Relaxed crystal structures

CsNiCl3 (Pm-3m), relaxed in r2SCAN+U:
{"group": "Pm-3m", "cell": {"a": 4.952}, "sites": [["Cs", "1b", 0.5, 0.5, 0.5], ["Ni", "1a", 0, 0, 0], ["Cl", "3d", 0.5, 0, 0]]}

RbNiCl3 (Pm-3m), relaxed in r2SCAN+U:
{"group": "Pm-3m", "cell": {"a": 4.871}, "sites": [["Rb", "1b", 0.5, 0.5, 0.5], ["Ni", "1a", 0, 0, 0], ["Cl", "3d", 0.5, 0, 0]]}

KNiCl3 (Pm-3m), relaxed in r2SCAN+U:
{"group": "Pm-3m", "cell": {"a": 4.827}, "sites": [["K", "1b", 0.5, 0.5, 0.5], ["Ni", "1a", 0, 0, 0], ["Cl", "3d", 0.5, 0, 0]]}

KNiCl3 (Pnma), relaxed in r2SCAN+U:
{"group": "Pnma", "cell": {"a": 6.791, "b": 9.68, "c": 6.781}, "sites": [["K", "4c", 0.0301, 0.25, 0.993], ["Ni", "4b", 0, 0, 0.5], ["Cl", "4c", 0.5009, 0.25, 0.0434], ["Cl", "8d", 0.2823, 0.0218, 0.7178]]}

TlNiCl3 (Pm-3m), relaxed in r2SCAN+U:
{"group": "Pm-3m", "cell": {"a": 4.843}, "sites": [["Tl", "1b", 0.5, 0.5, 0.5], ["Ni", "1a", 0, 0, 0], ["Cl", "3d", 0.5, 0, 0]]}

Cs2NiPdCl6 (Fm-3m), relaxed in r2SCAN+U:
{"group": "Fm-3m", "cell": {"a": 10.007}, "sites": [["Cs", "8c", 0.25, 0.25, 0.25], ["Ni", "4a", 0, 0, 0], ["Pd", "4b", 0.5, 0.5, 0.5], ["Cl", "24e", 0.2447, 0, 0]]}

Cs2NiPdCl6 (P-3m1), relaxed in r2SCAN+U:
{"group": "P-3m1", "cell": {"a": 7.161, "c": 11.795}, "sites": [["Cs", "1a", 0, 0, 0], ["Cs", "1b", 0, 0, 0.5], ["Cs", "2d", "1/3", "2/3", 0.2523], ["Ni", "2d", "1/3", "2/3", 0.6172], ["Pd", "2d", "1/3", "2/3", 0.8815], ["Cl", "3e", 0.5, 0, 0], ["Cl", "3f", 0.5, 0, 0.5], ["Cl", "6i", 0.1785, 0.8215, 0.7429]]}

Cs2NiPdCl6 (P-6m2), relaxed in r2SCAN+U:
{"group": "P-6m2", "cell": {"a": 7.188, "c": 11.806}, "sites": [["Cs", "2g", 0, 0, 0.2459], ["Cs", "1e", "2/3", "1/3", 0], ["Cs", "1d", "1/3", "2/3", 0.5], ["Ni", "2h", "1/3", "2/3", 0.1288], ["Pd", "2i", "2/3", "1/3", 0.3637], ["Cl", "3j", 0.1821, 0.8179, 0], ["Cl", "3k", 0.8236, 0.1764, 0.5], ["Cl", "6n", 0.4955, 0.5045, 0.2451]]}
